Relaxed surfaces of Si3N4 (Imma)

Miller indices refer to the conventional cell with roughly a = 5.5 Å, b = 11.1 Å, c = 7.8 Å. A slab's termination, or an adsorbate's site, needn't be the most stable one. Unless it was free, the lattice is the bulk crystal's, which may come from another functional.

A (001) slab (48 N and 36 Si atoms), relaxed in r2SCAN with the first 39 atoms held:
84
Lattice="5.4648 0 0 0 11.0273 0 0 0 25.4171" pbc="T T F"
N 2.732 8.27 10.717
N 0 2.757 10.843
N 2.732 5.617 10.832
N 2.732 10.924 10.832
N 2.732 2.757 10.92
N 0 5.617 10.93
Si 1.366 6.876 10.881
Si 4.099 6.876 10.881
Si 1.366 9.665 10.881
Si 4.099 9.665 10.881
N 0 10.924 10.93
N 0 8.27 11.046
Si 2.732 1.34 11.866
Si 2.732 4.174 11.866
Si 0 2.757 12.629
N 1.284 6.884 12.745
N 4.181 6.884 12.745
N 1.284 9.657 12.745
N 4.181 9.657 12.745
Si 0 0 12.81
Si 0 5.514 12.81
N 1.284 1.371 12.874
N 4.181 1.371 12.874
N 1.284 4.143 12.874
N 4.181 4.143 12.874
Si 0 8.27 12.991
Si 2.732 6.854 13.754
Si 2.732 9.687 13.754
N 0 2.757 14.574
N 0 0.103 14.689
Si 1.366 1.362 14.738
Si 4.099 1.362 14.738
Si 1.366 4.151 14.738
Si 4.099 4.151 14.738
N 0 5.41 14.689
N 2.732 8.27 14.7
N 2.732 0.103 14.787
N 2.732 5.41 14.787
N 0 8.27 14.777
N 1.291 2.757 6.382
N 4.175 2.757 6.381
N 0 8.27 6.949
N 0 0.174 6.962
N 2.732 0.266 7.02
Si 1.344 1.22 7.05
Si 4.121 1.22 7.05
Si 1.344 4.294 7.05
Si 4.121 4.294 7.05
N 2.732 5.247 7.02
N 0 5.339 6.962
Si 0 6.892 7.815
Si 0 9.648 7.815
N 1.467 1.416 8.905
N 3.997 1.416 8.904
N 1.467 4.097 8.904
N 3.997 4.097 8.904
Si 2.732 5.522 8.854
Si 2.732 8.27 8.922
Si 2.732 11.019 8.854
N 1.466 6.888 8.954
N 3.999 6.888 8.954
N 1.466 9.653 8.954
N 3.999 9.653 8.954
Si 2.732 2.757 9.245
Si 0 1.349 9.882
Si 0 4.164 9.882
N 2.732 2.753 14.889
Si 0 6.882 15.823
Si 0 9.657 15.822
Si 2.732 8.268 16.453
Si 2.732 5.696 16.559
Si 2.733 10.838 16.558
N 1.495 1.376 16.69
N 3.969 1.376 16.69
Si 2.732 2.763 16.683
N 1.497 4.139 16.688
N 3.968 4.139 16.688
N 1.494 6.891 16.74
N 3.971 6.891 16.74
N 1.493 9.649 16.742
N 3.973 9.649 16.742
Si 0 1.527 17.607
Si 0 4.055 17.643
N 0 2.765 18.701

A (120) slab (96 N and 72 Si atoms), relaxed in r2SCAN:
168
Lattice="7.7141 0 0 0 15.526 0 0 0 25.3099" pbc="T T F"
Si 2.616 1.648 7.344
Si 5.098 9.411 7.344
N 4.198 2.141 7.378
N 3.516 9.904 7.378
N 2.087 3.302 7.558
N 5.627 11.065 7.558
N 5.886 0.08 7.722
N 1.886 0.167 7.747
N 7.568 1.843 7.742
N 3.983 5.706 7.687
N 1.828 7.843 7.722
N 5.828 7.93 7.747
N 0.147 9.606 7.742
N 3.731 13.469 7.687
N 7.466 6.053 7.796
N 0.248 13.816 7.796
Si 7.671 0.033 7.9
Si 5.851 1.845 7.886
Si 3.811 3.928 7.902
Si 5.763 5.698 7.927
Si 0.043 7.796 7.9
Si 1.864 9.608 7.886
Si 3.903 11.691 7.902
Si 1.951 13.461 7.927
N 5.655 3.919 7.953
N 2.059 11.682 7.953
Si 2.897 6.791 8.553
Si 4.817 14.554 8.553
Si 0.856 2.89 8.694
Si 6.858 10.653 8.694
N 1.963 5.727 9.586
Si 0.161 5.817 9.616
N 5.751 13.49 9.586
Si 7.553 13.58 9.616
Si 1.941 0.022 9.721
N 3.799 0.078 9.73
N 5.691 1.984 9.716
N 3.884 3.74 9.728
N 7.626 7.716 9.73
N 3.915 7.841 9.73
Si 5.773 7.785 9.721
N 2.023 9.747 9.716
N 3.83 11.503 9.728
N 0.089 15.479 9.73
N 1.977 1.862 9.838
Si 5.792 3.823 9.754
N 7.657 3.943 9.765
N 5.905 5.869 9.791
N 5.737 9.625 9.838
Si 1.922 11.586 9.754
N 0.057 11.706 9.765
N 1.809 13.632 9.791
Si 3.878 1.922 9.941
Si 3.837 9.685 9.941
Si 6.768 0.964 10.701
Si 2.867 4.805 10.71
Si 0.946 8.727 10.701
Si 4.847 12.568 10.71
N 5.835 3.926 11.596
N 7.655 5.715 11.611
N 1.879 11.689 11.596
N 0.06 13.478 11.611
N 3.788 1.848 11.699
Si 1.9 1.922 11.697
N 0.045 1.993 11.73
Si 0.006 3.873 11.673
N 3.894 5.83 11.729
Si 5.781 5.783 11.67
N 1.9 7.699 11.667
Si 3.675 7.686 11.685
N 5.596 7.727 11.7
N 3.926 9.611 11.699
Si 5.814 9.685 11.697
N 7.669 9.756 11.73
Si 7.708 11.636 11.673
Si 1.933 13.546 11.67
N 3.82 13.593 11.729
Si 4.039 15.449 11.685
N 2.119 15.49 11.7
N 5.815 15.462 11.667
N 1.866 3.784 11.771
N 5.848 11.547 11.771
Si 4.806 2.929 12.66
Si 0.949 6.689 12.65
Si 2.908 10.692 12.66
Si 6.765 14.452 12.65
N 5.723 5.833 13.539
N 1.991 13.596 13.539
N 0.069 0.007 13.611
N 1.739 1.89 13.61
N 5.757 1.918 13.643
Si 7.532 1.931 13.625
N 0.037 3.787 13.581
Si 1.924 3.835 13.64
Si 3.863 5.744 13.637
N 3.902 7.625 13.58
Si 5.757 7.695 13.613
N 7.645 7.77 13.611
Si 0.182 9.694 13.625
N 1.958 9.681 13.643
N 5.976 9.653 13.61
Si 5.79 11.598 13.64
N 7.677 11.55 13.581
Si 3.851 13.507 13.637
N 3.812 15.388 13.58
Si 1.957 15.458 13.613
N 3.797 3.902 13.699
N 1.978 5.691 13.714
N 3.917 11.665 13.699
N 5.736 13.454 13.714
Si 4.803 0.891 14.609
Si 6.724 4.812 14.599
Si 2.911 8.654 14.609
Si 0.99 12.575 14.599
Si 0.021 7.695 15.369
Si 7.694 15.458 15.369
N 2.048 3.749 15.519
N 3.8 5.675 15.545
N 5.834 7.755 15.472
N 5.666 11.512 15.519
N 3.914 13.438 15.545
N 1.88 15.518 15.472
N 0.058 1.776 15.58
Si 1.916 1.833 15.589
N 3.769 1.902 15.58
Si 1.935 5.794 15.556
N 0.027 5.877 15.582
N 1.834 7.633 15.594
N 7.656 9.539 15.58
Si 5.798 9.596 15.589
N 3.946 9.665 15.58
Si 5.779 13.557 15.556
N 7.687 13.64 15.582
N 5.88 15.396 15.594
Si 4.018 3.8 15.694
N 5.82 3.89 15.724
Si 3.696 11.563 15.694
N 1.894 11.653 15.724
Si 4.713 6.727 16.616
Si 3.001 14.49 16.616
Si 6.755 2.826 16.757
Si 0.96 10.589 16.757
Si 5.721 0.01 17.424
Si 3.9 1.822 17.41
Si 1.906 3.919 17.383
N 1.798 5.698 17.357
Si 7.668 5.69 17.407
Si 1.993 7.773 17.424
Si 3.814 9.585 17.41
Si 5.809 11.682 17.383
Si 0.046 13.453 17.407
N 5.916 13.461 17.357
N 3.609 3.564 17.514
N 4.105 11.327 17.514
N 4.004 0.011 17.568
N 1.971 1.687 17.563
N 5.685 1.774 17.587
N 0.126 3.911 17.623
N 3.71 7.774 17.568
N 2.029 9.537 17.587
N 5.743 9.45 17.563
N 7.588 11.674 17.623
N 5.944 6.315 17.752
N 1.77 14.078 17.752
N 0.341 7.476 17.931
N 7.373 15.239 17.931
Si 1.241 0.206 17.966
Si 6.473 7.969 17.966

A (013) slab (80 N and 60 Si atoms), relaxed in r2SCAN with the first 51 atoms held:
140
Lattice="5.4648 0 0 2.7324 16.9847 0 0 0 26.2037" pbc="T T F"
Si 4.099 16.096 10.896
Si 6.831 16.096 10.896
N 1.448 7.566 10.953
N 4.016 7.566 10.953
Si 2.732 8.971 11.029
N 2.732 0.348 11.134
N 5.465 0.326 11.229
Si 5.465 4.726 11.194
N 4.016 10.265 11.583
N 6.913 10.265 11.583
N 5.465 3.131 11.794
Si 2.732 11.615 11.831
N 2.732 3.114 11.868
N 4.016 12.965 12.079
N 6.913 12.965 12.079
N 2.732 5.919 12.433
Si 2.732 1.519 12.468
N 5.465 5.897 12.528
Si 2.732 14.259 12.633
N 4.016 15.664 12.709
N 6.913 15.664 12.709
Si 1.366 7.134 12.767
Si 4.099 7.134 12.767
N 2.732 8.53 12.923
Si 0 0 13.083
Si 2.732 4.279 13.112
Si 5.465 12.706 13.055
N 5.465 8.455 13.243
Si 4.099 9.85 13.4
Si 6.831 9.85 13.4
N 1.284 1.32 13.457
N 4.181 1.32 13.457
Si 5.465 2.726 13.533
N 2.732 11.088 13.638
N 5.465 11.065 13.733
Si 5.465 15.465 13.698
N 1.284 4.02 14.087
N 4.181 4.02 14.087
Si 5.465 5.37 14.335
N 5.465 13.871 14.298
N 2.732 13.853 14.373
N 1.284 6.719 14.584
N 4.181 6.719 14.584
N 2.732 16.658 14.937
Si 2.732 12.259 14.972
N 5.465 16.636 15.032
Si 5.465 8.013 15.138
N 4.181 9.419 15.213
N 6.749 9.419 15.213
Si 1.366 0.889 15.271
Si 4.099 0.889 15.271
N 2.732 15.634 6.773
N 4.166 8.617 7.023
N 6.764 8.617 7.023
N 5.465 1.536 7.413
N 2.732 1.586 7.508
N 1.342 4.166 7.479
N 4.123 4.166 7.479
Si 5.465 9.628 7.595
Si 1.355 2.541 7.743
Si 4.11 2.541 7.743
N 4.221 11.166 7.696
N 6.708 11.166 7.696
Si 2.732 14.291 7.656
Si 2.733 8.28 7.86
Si 2.732 16.848 7.904
Si 5.465 12.229 8.146
N 4.225 13.829 8.393
N 6.704 13.829 8.392
Si 1.33 5.472 8.455
Si 4.134 5.472 8.455
Si 2.732 10.927 8.54
N 2.732 6.533 8.593
N 5.465 6.513 8.687
Si 5.465 15.194 8.707
N 4.197 16.536 9.001
N 6.732 16.536 9.001
Si 2.732 0.912 9.224
N 2.733 9.36 9.287
N 5.465 9.341 9.392
N 1.464 2.27 9.605
N 4 2.27 9.605
Si 5.465 7.755 9.922
N 2.732 12.154 9.997
N 5.464 12.172 9.977
Si 2.732 3.489 10.231
N 1.491 4.897 10.21
N 3.973 4.897 10.21
Si 4.084 13.322 10.265
Si 6.845 13.322 10.265
N 5.465 14.781 10.449
Si 5.465 1.979 10.54
Si 2.732 6.268 10.587
Si 5.465 10.489 10.605
N 2.732 14.715 10.72
N 5.441 2.277 15.46
Si 2.732 6.493 15.546
Si 5.499 10.716 15.603
Si 2.68 15.012 15.599
N 2.698 2.209 15.728
Si 1.352 3.655 15.889
Si 4.112 3.656 15.891
N 4.273 12.084 15.953
N 6.782 12.087 15.957
Si 5.488 13.472 15.957
N 2.731 4.805 16.189
N 5.466 4.826 16.173
Si 2.745 9.239 16.225
N 4.117 14.719 16.542
N 6.672 14.75 16.551
N 2.739 7.644 16.752
N 5.473 7.626 16.912
Si 5.349 16.081 16.914
N 3.921 0.447 17.185
N 1.386 0.458 17.155
Si 2.685 1.787 17.467
N 2.817 10.463 17.5
Si 5.474 6.045 17.6
N 5.546 10.458 17.595
Si 4.195 11.626 17.718
Si 7.041 11.701 17.738
N 1.473 3.155 17.801
N 3.947 3.158 17.784
Si 2.739 4.72 18.011
Si 5.358 0.124 18.269
Si 5.485 8.735 18.282
N 5.902 12.861 18.304
Si 3.807 14.419 18.316
N 3.14 12.807 18.374
Si 6.565 14.459 18.377
Si 5.439 2.679 18.513
N 1.507 5.82 18.45
N 3.975 5.82 18.45
Si 2.748 7.262 18.481
N 5.201 15.396 18.658
N 2.499 15.429 18.764
N 1.511 8.454 19.096
N 3.989 8.472 19.101
N 5.418 1.338 19.4
Si 2.734 9.621 19.539
